Relaxed structures from a DFT study of S substituting for Ni at the Σ3 (112)[1-10] symmetric tilt grain boundary in CsCl-type NiAl

They can include metastable forms and reference structures, such as a clean host or a free molecule. Learned potentials proposed many of the starting structures, and made any amorphous part.

A periodic cell (Al88Ni87S), relaxed in r2SCAN with the first 24 atoms held:
176
Lattice="8.0999 4.9602 0 -8.0999 4.9602 0 0 0 25.9508" pbc="T T T"
Al -1.013 0.835 0
Ni -5.063 3.319 0
Ni -1.013 3.319 0
Ni 3.037 3.319 0
Al -5.063 5.794 0
Al -1.012 5.795 0
Al 3.037 5.795 0
Ni -1.012 8.279 0
Al -3.038 2.48 1.306
Al 1.012 2.48 1.306
Ni -7.088 4.926 1.26
Ni -3.038 4.926 1.26
Ni 1.012 4.926 1.26
Ni 5.063 4.926 1.26
Al -3.037 7.44 1.306
Al 1.012 7.44 1.306
Al -3.038 2.48 24.645
Al 1.012 2.48 24.645
Al -3.037 7.44 24.645
Al 1.012 7.44 24.645
Ni -7.088 4.926 24.691
Ni -3.038 4.926 24.691
Ni 1.012 4.926 24.691
Ni 5.063 4.926 24.691
Ni -1.013 1.653 2.346
Ni -1.014 6.612 2.349
Al -5.062 4.144 2.378
Al -1.013 4.141 2.374
Al 3.037 4.143 2.378
Ni -5.064 6.611 2.35
Ni 3.038 6.611 2.351
Al -1.012 9.106 2.382
Al -3.039 5.8 3.549
Al 1.013 5.8 3.549
Al 1.009 0.839 3.555
Ni -3.035 3.339 3.572
Ni 1.009 3.339 3.573
Ni 5.059 3.338 3.572
Al 5.066 5.8 3.556
Ni 1.016 8.298 3.572
Al -1.013 2.502 4.714
Al 3.035 2.507 4.712
Ni -5.06 4.993 4.724
Ni -1.013 4.989 4.71
Ni 3.034 4.993 4.724
Ni 7.087 4.98 4.741
Al -1.013 7.465 4.706
Al 3.04 7.467 4.712
Ni 1.016 1.697 5.873
Al -3.032 4.172 5.897
Al 1.006 4.171 5.897
Al 5.055 4.171 5.893
Ni -3.037 6.655 5.859
Ni 1.011 6.655 5.859
Ni 5.059 6.658 5.873
Al 1.02 9.131 5.893
Al -1.013 0.863 7.049
Al -5.053 5.817 7.05
Al -1.013 5.815 7.027
Al 3.028 5.817 7.049
Ni -5.048 3.332 7.064
Ni -1.013 3.325 7.075
Ni 3.023 3.332 7.064
Ni -1.013 8.292 7.057
Al -3.033 2.519 8.224
Al 1.007 2.519 8.225
Ni -7.078 5.001 8.215
Ni -3.016 5.002 8.237
Ni 0.992 5.001 8.236
Ni 5.052 5 8.215
Al -3.05 7.488 8.209
Al 1.025 7.489 8.208
Ni -1.013 6.697 9.299
Ni -1.013 1.702 9.386
Al -5.059 4.186 9.385
Al -1.012 4.196 9.416
Al 3.034 4.186 9.386
Ni -5.082 6.658 9.377
Ni 3.058 6.659 9.377
Al -1.013 9.176 9.357
Al -3.021 5.824 10.544
Al 0.998 5.824 10.543
Al 1.025 0.852 10.569
Ni -3.058 3.333 10.587
Ni 1.034 3.334 10.587
Ni 5.049 3.34 10.57
Al 5.049 5.811 10.568
Ni 1.027 8.301 10.569
Al -1.013 2.544 11.634
Al -1.012 7.68 11.572
Al 3.044 2.517 11.652
Ni -5.019 5.04 11.703
Ni 2.996 5.038 11.704
Ni 7.088 5.096 11.701
Al 3.032 7.478 11.651
S -1.005 5.577 12.483
Ni 0.984 1.676 12.943
Ni 5.087 6.633 12.942
Al -3.13 4.092 13.003
Al 1.103 4.094 13.004
Al 5.043 4.155 12.954
Ni -3.121 6.631 12.974
Ni 1.096 6.634 12.969
Al 1.032 9.117 12.954
Ni 7.087 4.935 14.216
Ni -5.068 4.991 14.243
Ni 3.04 4.99 14.244
Al -1.015 2.412 14.285
Al 3.021 2.468 14.29
Al -1.014 7.416 14.322
Al 3.05 7.428 14.288
Ni -1.021 4.848 14.46
Ni 5.057 3.297 15.304
Ni 1.014 8.257 15.302
Al 1.001 0.803 15.355
Ni -3.027 3.292 15.361
Ni 0.996 3.292 15.36
Al -3.068 5.773 15.412
Al 1.037 5.772 15.41
Al 5.072 5.763 15.354
Al -5.069 4.122 16.544
Al 3.039 4.123 16.545
Al -1.013 9.06 16.541
Ni -1.014 1.589 16.575
Ni -5.095 6.594 16.563
Ni -1.015 6.557 16.588
Ni 3.067 6.594 16.561
Al -1.013 4.072 16.657
Al -3.033 2.455 17.728
Al 1.005 2.455 17.728
Ni -7.096 4.933 17.711
Ni -3.05 4.936 17.749
Ni 1.024 4.937 17.749
Ni 5.069 4.933 17.709
Al -3.046 7.422 17.704
Al 1.018 7.421 17.703
Al -1.014 0.796 18.902
Ni -5.062 3.285 18.865
Ni -1.014 3.261 18.927
Ni 3.035 3.286 18.865
Al -5.074 5.772 18.895
Al -1.013 5.763 18.912
Al 3.047 5.772 18.894
Ni -1.013 8.229 18.858
Al 5.063 4.129 20.043
Al 1.009 9.089 20.043
Ni 1.005 1.658 20.087
Al -3.045 4.131 20.063
Al 1.018 4.131 20.062
Ni -3.044 6.618 20.073
Ni 1.017 6.619 20.072
Ni 5.066 6.619 20.088
Al 3.037 2.479 21.232
Ni -5.072 4.966 21.222
Ni -1.014 4.957 21.234
Ni 3.045 4.965 21.221
Ni 7.086 4.954 21.225
Al -1.013 7.434 21.229
Al 3.037 7.439 21.232
Al -1.014 2.469 21.256
Al 1.01 0.819 22.399
Ni -3.041 3.319 22.38
Ni 1.015 3.318 22.38
Ni 5.063 3.317 22.37
Al -3.042 5.782 22.395
Al 1.015 5.782 22.395
Al 5.063 5.78 22.399
Ni 1.011 8.277 22.37
Ni -1.013 1.639 23.61
Al -5.065 4.134 23.571
Al -1.013 4.132 23.576
Al 3.039 4.134 23.571
Ni -5.064 6.603 23.601
Ni -1.012 6.6 23.597
Ni 3.037 6.604 23.601
Al -1.013 9.09 23.571

A periodic cell (Al88Ni87S), relaxed in r2SCAN with the first 24 atoms held:
176
Lattice="8.0999 4.9602 0 -8.0999 4.9602 0 0 0 25.9508" pbc="T T T"
Al -1.013 0.835 0
Ni -5.063 3.319 0
Ni -1.013 3.319 0
Ni 3.037 3.319 0
Al -5.063 5.794 0
Al -1.012 5.795 0
Al 3.037 5.795 0
Ni -1.012 8.279 0
Al -3.038 2.48 1.306
Al 1.012 2.48 1.306
Ni -7.088 4.926 1.26
Ni -3.038 4.926 1.26
Ni 1.012 4.926 1.26
Ni 5.063 4.926 1.26
Al -3.037 7.44 1.306
Al 1.012 7.44 1.306
Al -3.038 2.48 24.645
Al 1.012 2.48 24.645
Al -3.037 7.44 24.645
Al 1.012 7.44 24.645
Ni -7.088 4.926 24.691
Ni -3.038 4.926 24.691
Ni 1.012 4.926 24.691
Ni 5.063 4.926 24.691
Ni -1.014 1.647 2.347
Ni -5.064 6.606 2.348
Ni 3.037 6.607 2.348
Al -5.063 4.136 2.375
Al -1.013 4.137 2.377
Al 3.038 4.138 2.38
Ni -1.012 6.606 2.35
Al -1.013 9.098 2.378
Al -3.037 5.79 3.549
Al 1.01 0.83 3.551
Ni -3.04 3.327 3.569
Ni 1.011 3.326 3.577
Ni 5.064 3.327 3.577
Al 1.015 5.791 3.556
Al 5.06 5.79 3.557
Ni 1.014 8.287 3.573
Al -1.017 2.489 4.711
Al 3.037 2.49 4.71
Ni -5.064 4.976 4.713
Ni -1.014 4.976 4.719
Ni 3.036 4.969 4.731
Ni 7.089 4.976 4.72
Al 3.039 7.447 4.713
Al -1.01 7.452 4.714
Ni 1.009 1.676 5.866
Al -3.04 4.145 5.883
Al 5.067 4.149 5.896
Al 1.009 4.151 5.896
Ni -3.036 6.635 5.863
Ni 1.013 6.639 5.876
Ni 5.062 6.63 5.884
Al 1.015 9.109 5.893
Al -1.009 0.832 7.046
Al -5.065 5.795 7.04
Al -1.013 5.796 7.045
Ni -5.059 3.304 7.065
Ni -1.017 3.306 7.063
Ni 3.037 3.307 7.057
Al 3.036 5.794 7.05
Ni -1.004 8.263 7.074
Al -3.041 2.494 8.236
Al 1.013 2.49 8.22
Ni -7.082 4.971 8.21
Ni -3.044 4.964 8.185
Ni 1.002 4.972 8.221
Ni 5.071 4.972 8.225
Al -3.037 7.456 8.214
Al 1.019 7.453 8.236
Ni -1.016 1.656 9.37
Al -5.057 4.141 9.379
Al -1.028 4.144 9.37
Al 3.033 4.159 9.369
Ni -5.054 6.623 9.371
Ni -1.008 6.614 9.384
Ni 3.039 6.606 9.383
Al -0.995 9.11 9.388
Ni 5.071 3.375 10.545
Al -3.02 5.8 10.511
Al 0.995 0.832 10.563
Ni 0.956 3.337 10.569
Ni -3.031 3.351 10.628
Al 1.034 5.798 10.577
Al 5.065 5.814 10.567
Ni 1.034 8.293 10.613
Al 2.928 2.574 11.576
Al -1 7.439 11.649
Al -1.014 2.459 11.652
Ni -5.107 4.942 11.674
Ni -0.97 4.963 11.657
Ni 3.07 4.979 11.713
Ni 7.071 4.972 11.703
Al 3.039 7.425 11.665
Ni 0.926 1.627 12.975
Al -2.901 4.033 12.976
Al 0.994 4.121 12.976
Al 5.081 4.124 12.975
S -3.848 6.225 12.974
Ni 0.972 6.587 12.975
Ni 5.062 6.58 12.974
Al 0.991 9.07 12.976
Ni 3.07 4.978 14.235
Ni 7.069 4.972 14.245
Al -1.015 2.46 14.299
Ni -5.106 4.944 14.276
Ni -0.971 4.963 14.293
Al -1 7.439 14.303
Al 3.038 7.425 14.286
Al 2.928 2.574 14.375
Ni -3.032 3.351 15.324
Ni 1.033 8.294 15.338
Al 0.994 0.832 15.387
Ni 0.955 3.336 15.382
Ni 5.069 3.375 15.405
Al -3.02 5.8 15.44
Al 1.034 5.798 15.374
Al 5.064 5.815 15.383
Ni -1.016 1.656 16.58
Al -5.057 4.141 16.572
Al -1.028 4.145 16.581
Al 3.032 4.16 16.581
Ni -5.055 6.623 16.581
Ni -1.008 6.614 16.567
Ni 3.04 6.606 16.568
Al -0.996 9.111 16.561
Al -3.041 2.495 17.715
Al 1.012 2.49 17.731
Ni -7.082 4.97 17.74
Ni 1.002 4.973 17.73
Ni 5.07 4.972 17.726
Al -3.037 7.456 17.736
Al 1.019 7.453 17.714
Ni -3.043 4.966 17.767
Al -1.01 0.832 18.904
Ni -5.06 3.305 18.886
Ni -1.017 3.306 18.889
Ni 3.036 3.307 18.894
Al -5.065 5.795 18.911
Al -1.013 5.796 18.905
Al 3.036 5.794 18.9
Ni -1.005 8.264 18.875
Ni 1.009 1.677 20.084
Al -3.04 4.145 20.067
Al 5.067 4.149 20.055
Al 1.009 4.152 20.055
Ni -3.036 6.634 20.087
Ni 1.013 6.639 20.074
Ni 5.062 6.63 20.067
Al 1.014 9.109 20.058
Al -1.017 2.489 21.241
Al 3.037 2.489 21.241
Ni -5.064 4.975 21.238
Ni -1.014 4.976 21.232
Ni 3.036 4.969 21.219
Ni 7.088 4.976 21.23
Al 3.038 7.447 21.238
Al -1.01 7.452 21.236
Al 1.01 0.83 22.4
Ni -3.04 3.327 22.382
Ni 1.01 3.326 22.374
Ni 5.065 3.326 22.374
Al -3.038 5.79 22.402
Al 1.015 5.791 22.396
Al 5.06 5.79 22.394
Ni 1.013 8.287 22.376
Ni -1.014 1.647 23.604
Al -5.064 4.136 23.576
Al -1.013 4.137 23.574
Al 3.038 4.138 23.57
Ni -5.063 6.606 23.603
Ni -1.011 6.605 23.6
Ni 3.038 6.607 23.602
Al -1.013 9.097 23.572

A periodic cell (Al88Ni87S), relaxed in r2SCAN with the first 24 atoms held:
176
Lattice="8.0999 4.9602 0 -8.0999 4.9602 0 0 0 25.9508" pbc="T T T"
Al -1.013 0.835 0
Ni -5.063 3.319 0
Ni -1.013 3.319 0
Ni 3.037 3.319 0
Al -5.063 5.794 0
Al -1.012 5.795 0
Al 3.037 5.795 0
Ni -1.012 8.279 0
Al -3.038 2.48 1.306
Al 1.012 2.48 1.306
Ni -7.088 4.926 1.26
Ni -3.038 4.926 1.26
Ni 1.012 4.926 1.26
Ni 5.063 4.926 1.26
Al -3.037 7.44 1.306
Al 1.012 7.44 1.306
Al -3.038 2.48 24.645
Al 1.012 2.48 24.645
Al -3.037 7.44 24.645
Al 1.012 7.44 24.645
Ni -7.088 4.926 24.691
Ni -3.038 4.926 24.691
Ni 1.012 4.926 24.691
Ni 5.063 4.926 24.691
Ni -1.015 1.643 2.345
Ni -5.064 6.598 2.348
Ni 3.038 6.599 2.344
Al -5.064 4.126 2.375
Al -1.014 4.128 2.38
Al 3.037 4.129 2.38
Ni -1.013 6.601 2.353
Al -1.013 9.092 2.382
Al 1.006 0.815 3.552
Ni -3.04 3.309 3.581
Ni 1.01 3.312 3.583
Ni 5.063 3.309 3.578
Al -3.039 5.773 3.552
Al 1.014 5.774 3.556
Al 5.06 5.776 3.559
Ni 1.011 8.272 3.579
Al -1.018 2.468 4.722
Al 3.036 2.467 4.718
Ni -5.067 4.947 4.708
Ni 3.037 4.944 4.728
Ni -1.014 4.955 4.722
Ni 7.082 4.953 4.728
Al -1.014 7.434 4.728
Al 3.036 7.421 4.716
Ni 1.012 1.643 5.864
Al -3.042 4.117 5.902
Al 1.01 4.114 5.906
Al 5.063 4.111 5.897
Ni -3.04 6.599 5.863
Ni 1.005 6.602 5.871
Ni 5.056 6.592 5.903
Al 1.006 9.072 5.899
Al -5.069 5.739 7.025
Al -1.018 5.757 7.046
Al -1.006 0.802 7.055
Ni -5.063 3.254 7.071
Ni -1.025 3.274 7.085
Ni 3.04 3.252 7.098
Al 3.022 5.747 7.051
Ni -1.011 8.236 7.125
Al 0.985 2.435 8.23
Al -3.041 2.466 8.243
Ni -7.079 4.909 8.218
Ni 0.98 4.924 8.236
Ni 5.063 4.95 8.195
Ni -3.047 4.955 8.235
Al -3.039 7.41 8.24
Al 1.032 7.393 8.244
Ni -5.128 6.484 9.325
Ni -1.034 1.584 9.413
Al -5.073 4.047 9.388
Al -1.022 4.088 9.405
Al 3.014 4.064 9.37
Ni -0.964 6.537 9.371
Ni 3.066 6.499 9.4
Al -1.02 9.054 9.417
Al 0.986 0.765 10.56
Ni -3.049 3.299 10.639
Ni 1.01 3.281 10.604
Al -3.05 5.735 10.552
Al 1.041 5.733 10.601
Al 5.087 5.813 10.583
Ni 0.993 8.235 10.631
S 4.861 3.298 11.28
Al 2.836 2.27 11.7
Al -1.011 2.493 11.686
Ni -5.062 4.885 11.658
Ni 3.076 4.902 11.701
Ni -1.029 4.993 11.69
Al -0.933 7.377 11.686
Al 3.03 7.359 11.679
Ni 7.152 5.039 11.763
Ni 0.952 1.66 13.042
Al -3.04 4.181 12.979
Al 1.015 4.151 12.988
Ni 1.027 6.619 13.016
Ni -3.032 6.661 13.013
Ni 5.073 6.667 12.986
Al 1.028 9.105 12.997
Al 5.119 4.318 13.277
Ni -5.052 5.117 14.214
Ni -1.012 5.086 14.232
Al -1.016 2.572 14.309
Al 3.028 2.596 14.323
Ni 3.035 5.098 14.264
Ni 7.133 5.087 14.285
Al -0.999 7.532 14.313
Al 3.042 7.545 14.295
Ni -3.036 3.41 15.338
Al 1.037 0.9 15.407
Ni 1.005 3.392 15.368
Ni 5.065 3.376 15.429
Al -3.034 5.86 15.383
Al 1.005 5.857 15.39
Al 5.068 5.897 15.435
Ni 1.019 8.349 15.363
Al -5.056 4.214 16.547
Ni -0.998 1.71 16.585
Al -1.016 4.209 16.555
Al 3.032 4.215 16.574
Ni -5.051 6.672 16.584
Ni -1.017 6.667 16.58
Ni 3.026 6.679 16.57
Al -0.999 9.167 16.582
Al -3.036 2.547 17.721
Al 1.019 2.544 17.728
Ni -7.074 5.022 17.747
Ni -3.036 5.02 17.733
Ni 1.005 5.022 17.738
Ni 5.066 5.019 17.748
Al 1.012 7.504 17.725
Al -3.034 7.498 17.752
Al -1.008 0.876 18.909
Ni -1.011 3.35 18.876
Ni -5.06 3.354 18.873
Ni 3.037 3.353 18.89
Al -5.056 5.838 18.91
Al -1.014 5.835 18.909
Al 3.037 5.84 18.903
Ni -1.003 8.308 18.893
Ni 1.015 1.714 20.085
Al -3.036 4.184 20.055
Al 1.011 4.187 20.058
Al 5.065 4.185 20.063
Ni -3.035 6.67 20.096
Ni 1.012 6.673 20.084
Ni 5.063 6.672 20.079
Al 1.018 9.146 20.061
Al -1.012 2.517 21.236
Al 3.038 2.519 21.242
Ni -5.059 5.003 21.234
Ni -1.013 5.001 21.232
Ni 3.036 5.005 21.229
Ni 7.09 5.002 21.233
Al -1.01 7.477 21.243
Al 3.039 7.479 21.235
Al 1.014 0.848 22.399
Ni -3.038 3.342 22.374
Ni 1.012 3.344 22.375
Ni 5.064 3.343 22.379
Al -3.037 5.805 22.402
Al 1.013 5.807 22.398
Al 5.062 5.807 22.397
Ni 1.015 8.305 22.377
Ni -1.013 1.654 23.6
Al -5.062 4.146 23.575
Al -1.013 4.145 23.574
Al 3.037 4.147 23.573
Ni -5.062 6.616 23.601
Ni -1.012 6.614 23.602
Ni 3.038 6.614 23.599
Al -1.012 9.106 23.574

A periodic cell (Al88Ni87S), relaxed in r2SCAN with the first 24 atoms held:
176
Lattice="8.0999 4.9602 0 -8.0999 4.9602 0 0 0 25.9508" pbc="T T T"
Al -1.013 0.835 0
Ni -5.063 3.319 0
Ni -1.013 3.319 0
Ni 3.037 3.319 0
Al -5.063 5.794 0
Al -1.012 5.795 0
Al 3.037 5.795 0
Ni -1.012 8.279 0
Al -3.038 2.48 1.306
Al 1.012 2.48 1.306
Ni -7.088 4.926 1.26
Ni -3.038 4.926 1.26
Ni 1.012 4.926 1.26
Ni 5.063 4.926 1.26
Al -3.037 7.44 1.306
Al 1.012 7.44 1.306
Al -3.038 2.48 24.645
Al 1.012 2.48 24.645
Al -3.037 7.44 24.645
Al 1.012 7.44 24.645
Ni -7.088 4.926 24.691
Ni -3.038 4.926 24.691
Ni 1.012 4.926 24.691
Ni 5.063 4.926 24.691
Ni -1.013 6.597 2.35
Ni -1.013 1.637 2.356
Al -5.064 4.137 2.382
Al -1.013 4.128 2.372
Al 3.039 4.136 2.382
Ni -5.063 6.607 2.356
Ni 3.036 6.607 2.356
Al -1.013 9.092 2.383
Al 1.011 0.825 3.559
Ni -3.041 3.323 3.57
Ni 1.015 3.323 3.571
Ni 5.061 3.321 3.581
Al -3.04 5.79 3.566
Al 1.013 5.79 3.566
Al 5.063 5.785 3.559
Ni 1.012 8.28 3.581
Al -1.014 2.481 4.717
Al 3.04 2.48 4.723
Ni -5.06 4.969 4.73
Ni -1.014 4.955 4.695
Ni 3.033 4.969 4.73
Ni 7.086 4.952 4.746
Al -1.014 7.436 4.706
Al 3.033 7.441 4.723
Ni 1.007 1.673 5.88
Al -3.042 4.137 5.889
Al 1.014 4.137 5.891
Al 5.053 4.151 5.899
Ni -3.033 6.633 5.93
Ni 1.003 6.633 5.93
Ni 5.064 6.633 5.879
Al 1.019 9.112 5.899
Al -1.016 5.778 7.016
Ni -1.014 8.293 7.027
Al -1.014 0.842 7.055
Ni -5.06 3.294 7.075
Ni -1.013 3.331 7.085
Ni 3.034 3.293 7.076
Al -5.088 5.777 7.061
Al 3.058 5.777 7.062
Al -3.052 2.457 8.243
Al 1.024 2.458 8.243
Ni -3.1 4.918 8.195
Ni 1.067 4.92 8.197
Al -3.047 7.448 8.242
Al 1.023 7.449 8.242
Ni -7.116 4.917 8.261
Ni 5.087 4.918 8.259
Ni -1.013 1.596 9.394
Al -1.015 3.991 9.38
Al -5.066 4.143 9.417
Al 3.04 4.143 9.417
Ni -5.025 6.613 9.394
Ni 3 6.612 9.395
Al -1.014 9.093 9.414
S -1 6.35 9.673
Al 1.021 0.864 10.594
Ni -3.03 3.349 10.618
Ni 1.006 3.346 10.618
Al 5.055 5.825 10.594
Ni 5.008 3.4 10.681
Al -3.15 5.785 10.658
Al 1.13 5.782 10.665
Ni 1.069 8.361 10.682
Al -1.012 2.488 11.681
Al 3.014 2.507 11.69
Ni -1.013 5.019 11.681
Ni 7.088 4.99 11.688
Al 3.062 7.468 11.691
Ni -5.105 5.005 11.764
Ni 3.085 5.004 11.764
Al -1.012 7.532 11.777
Ni 1.004 1.67 12.982
Al 1.003 4.15 12.99
Al -3.028 4.15 12.991
Al 5.066 4.16 13.019
Ni -3.039 6.634 12.977
Ni 1.014 6.635 12.978
Ni 5.07 6.63 12.982
Al 1.011 9.12 13.019
Ni -1.013 5.019 14.239
Al -1.013 2.502 14.295
Al 3.033 2.513 14.299
Ni -5.051 5.032 14.259
Ni 3.025 5.032 14.259
Ni 7.087 5.007 14.254
Al 3.041 7.473 14.3
Al -1.012 7.456 14.351
Ni -3.032 3.341 15.342
Ni 1.007 3.341 15.342
Al 1.014 0.85 15.376
Ni 5.055 3.338 15.354
Al -3.033 5.809 15.378
Al 1.008 5.809 15.378
Al 5.061 5.81 15.375
Ni 1.019 8.299 15.353
Al -1.012 4.152 16.547
Ni -1.013 1.654 16.566
Al -5.059 4.16 16.554
Al 3.033 4.161 16.554
Ni -5.059 6.625 16.568
Ni -1.013 6.607 16.595
Ni 3.035 6.624 16.568
Al -1.012 9.114 16.561
Al -3.037 2.496 17.712
Al 1.011 2.496 17.712
Ni -7.086 4.975 17.726
Ni -3.032 4.973 17.727
Ni 1.008 4.973 17.728
Ni 5.061 4.974 17.725
Al -3.038 7.457 17.72
Al 1.014 7.457 17.719
Al -1.013 0.836 18.897
Ni -5.06 3.31 18.867
Ni -1.013 3.308 18.871
Ni 3.035 3.311 18.869
Al -5.062 5.798 18.897
Al -1.013 5.793 18.908
Al 3.037 5.799 18.897
Ni -1.012 8.267 18.88
Al 5.06 4.156 20.049
Al 1.015 9.115 20.049
Ni 1.011 1.683 20.077
Al -3.038 4.154 20.05
Al 1.012 4.154 20.05
Ni -3.038 6.643 20.081
Ni 1.012 6.642 20.079
Ni 5.063 6.643 20.077
Al -1.013 2.494 21.232
Al 3.037 2.496 21.232
Ni -5.062 4.981 21.224
Ni -1.013 4.977 21.229
Ni 3.036 4.98 21.224
Ni 7.087 4.977 21.223
Al -1.012 7.454 21.236
Al 3.038 7.456 21.231
Al 1.013 0.831 22.395
Ni -3.037 3.329 22.373
Ni 1.012 3.328 22.373
Ni 5.062 3.33 22.372
Al -3.038 5.793 22.396
Al 1.012 5.792 22.396
Al 5.062 5.793 22.395
Ni 1.014 8.289 22.372
Ni -1.012 1.646 23.598
Al -5.063 4.139 23.571
Al -1.013 4.138 23.572
Al 3.037 4.139 23.571
Ni -5.063 6.608 23.599
Ni -1.012 6.607 23.601
Ni 3.037 6.608 23.598
Al -1.012 9.098 23.571

A slab (Al88Ni87S), relaxed in r2SCAN with the first 24 atoms held:
176
Lattice="8.0999 4.9602 0 -8.0999 4.9602 0 0 0 37.57" pbc="T T F"
Al -3.037 2.486 18.064
Al 1.013 2.486 18.064
Ni -7.087 4.933 18.107
Ni -3.037 4.933 18.107
Ni 1.013 4.933 18.107
Ni 5.063 4.933 18.107
Al -3.037 7.446 18.064
Al 1.013 7.446 18.064
Al -1.012 0.849 19.371
Ni -5.062 3.335 19.375
Ni -1.012 3.335 19.375
Ni 3.038 3.335 19.375
Al -5.062 5.809 19.371
Al -1.012 5.809 19.371
Al 3.038 5.809 19.371
Ni -1.012 8.295 19.375
Ni -7.087 4.955 20.629
Ni -3.037 4.955 20.629
Ni 1.013 4.955 20.629
Ni 5.063 4.955 20.629
Al -3.037 2.508 20.678
Al 1.013 2.507 20.678
Al -3.037 7.468 20.678
Al 1.013 7.468 20.678
S -4.866 5.917 5.722
Al 1.01 4.087 6.491
Al -3.087 4.219 6.504
Al 5.056 4.305 6.543
Al 0.933 8.971 6.503
Ni 1.114 1.488 6.6
Ni 0.961 6.513 6.649
Ni 5.048 6.673 6.636
Al -0.968 2.449 7.474
Al 3.121 2.491 7.525
Al -1.079 7.377 7.52
Al 2.999 7.413 7.526
Ni -1.012 4.93 7.623
Ni 3.024 4.961 7.593
Ni 7.083 4.963 7.578
Ni -5.143 4.9 7.742
Ni -3.033 3.336 8.766
Ni 1.028 3.265 8.774
Ni 5.07 3.319 8.755
Al -3.021 5.8 8.797
Al 1.009 5.753 8.844
Al 5.064 5.817 8.833
Ni 1.005 8.242 8.828
Al 0.979 0.803 8.853
Al -1.004 4.137 9.938
Al 3.04 4.141 9.937
Ni -5.054 6.638 9.912
Ni -0.998 6.643 9.945
Ni 3.035 6.613 9.949
Al -1.02 9.108 9.937
Ni -1.024 1.682 9.952
Al -5.061 4.127 9.988
Al -3.04 2.483 11.129
Al 1.015 2.465 11.123
Ni 5.058 4.947 11.125
Ni -3.024 4.953 11.14
Al -3.034 7.436 11.116
Al 1.013 7.425 11.147
Ni -7.103 4.935 11.168
Ni 1.018 4.936 11.155
Al -1.022 0.835 12.293
Ni -5.063 3.301 12.302
Ni -1.007 3.309 12.284
Ni 3.039 3.296 12.262
Al -5.06 5.792 12.284
Al -1.008 5.793 12.291
Al 3.041 5.787 12.298
Ni -1.016 8.268 12.282
Ni 1.011 1.664 13.474
Al -3.034 4.146 13.464
Al 1.019 4.137 13.467
Al 5.059 4.144 13.458
Ni -3.036 6.632 13.475
Ni 1.018 6.625 13.489
Ni 5.059 6.634 13.482
Al 1.01 9.1 13.475
Al -1.011 2.486 14.645
Al 3.038 2.486 14.638
Ni -5.06 4.973 14.626
Ni -1.008 4.97 14.627
Ni 3.039 4.969 14.633
Ni 7.083 4.97 14.628
Al -1.013 7.446 14.644
Al 3.039 7.446 14.654
Al 1.012 0.831 15.805
Ni -3.035 3.329 15.79
Ni 1.015 3.326 15.789
Ni 5.061 3.329 15.786
Al -3.036 5.793 15.804
Al 1.014 5.79 15.81
Al 5.062 5.792 15.807
Ni 1.012 8.285 15.792
Ni -1.012 1.651 17.017
Al -5.062 4.142 16.985
Al -1.011 4.141 16.985
Al 3.038 4.141 16.986
Ni -5.062 6.611 17.012
Ni -1.013 6.611 17.017
Ni 3.038 6.612 17.023
Al -1.013 9.101 16.985
Ni -1.012 1.669 21.723
Ni -5.061 6.629 21.723
Ni -1.012 6.629 21.723
Ni 3.038 6.629 21.723
Al -5.062 4.16 21.758
Al -1.012 4.16 21.757
Al 3.038 4.16 21.757
Al -1.012 9.12 21.757
Al 1.013 0.85 22.933
Al -3.036 5.81 22.933
Al 1.013 5.81 22.933
Al 5.063 5.81 22.933
Ni -3.037 3.347 22.957
Ni 1.014 3.347 22.956
Ni 5.063 3.347 22.956
Ni 1.013 8.307 22.957
Al -1.012 2.503 24.09
Al 3.038 2.503 24.09
Ni -5.061 4.99 24.106
Ni -1.011 4.99 24.106
Ni 3.038 4.99 24.106
Ni 7.088 4.99 24.106
Al -1.012 7.464 24.09
Al 3.038 7.464 24.09
Ni 1.013 1.689 25.272
Al -3.037 4.169 25.287
Al 1.013 4.168 25.287
Al 5.063 4.168 25.287
Ni -3.037 6.649 25.272
Ni 1.013 6.649 25.272
Ni 5.063 6.649 25.272
Al 1.013 9.129 25.287
Al -1.012 0.848 26.434
Ni -5.062 3.314 26.431
Ni -1.012 3.314 26.431
Ni 3.038 3.314 26.431
Al -5.062 5.808 26.434
Al -1.012 5.809 26.434
Al 3.038 5.808 26.434
Ni -1.012 8.274 26.431
Al -3.037 2.521 27.634
Al 1.013 2.521 27.634
Ni -7.087 5.019 27.626
Ni -3.037 5.019 27.626
Ni 1.013 5.019 27.626
Ni 5.063 5.019 27.627
Al -3.037 7.481 27.634
Al 1.013 7.481 27.634
Al -5.062 4.145 28.73
Al -1.013 4.145 28.73
Al 3.038 4.145 28.73
Al -1.012 9.105 28.73
Ni -1.012 1.666 28.764
Ni -5.062 6.626 28.764
Ni -1.012 6.626 28.764
Ni 3.038 6.626 28.764
Ni -3.038 3.359 29.967
Ni 1.012 3.359 29.966
Ni 5.062 3.359 29.966
Ni 1.011 8.319 29.966
Al 1.012 0.858 30.068
Al -3.038 5.818 30.068
Al 1.012 5.818 30.068
Al 5.062 5.818 30.068
Ni -5.063 4.914 30.918
Ni -1.013 4.914 30.918
Ni 3.037 4.914 30.918
Ni 7.087 4.914 30.918
Al -1.013 2.483 31.067
Al 3.037 2.483 31.067
Al -1.013 7.443 31.067
Al 3.037 7.443 31.067
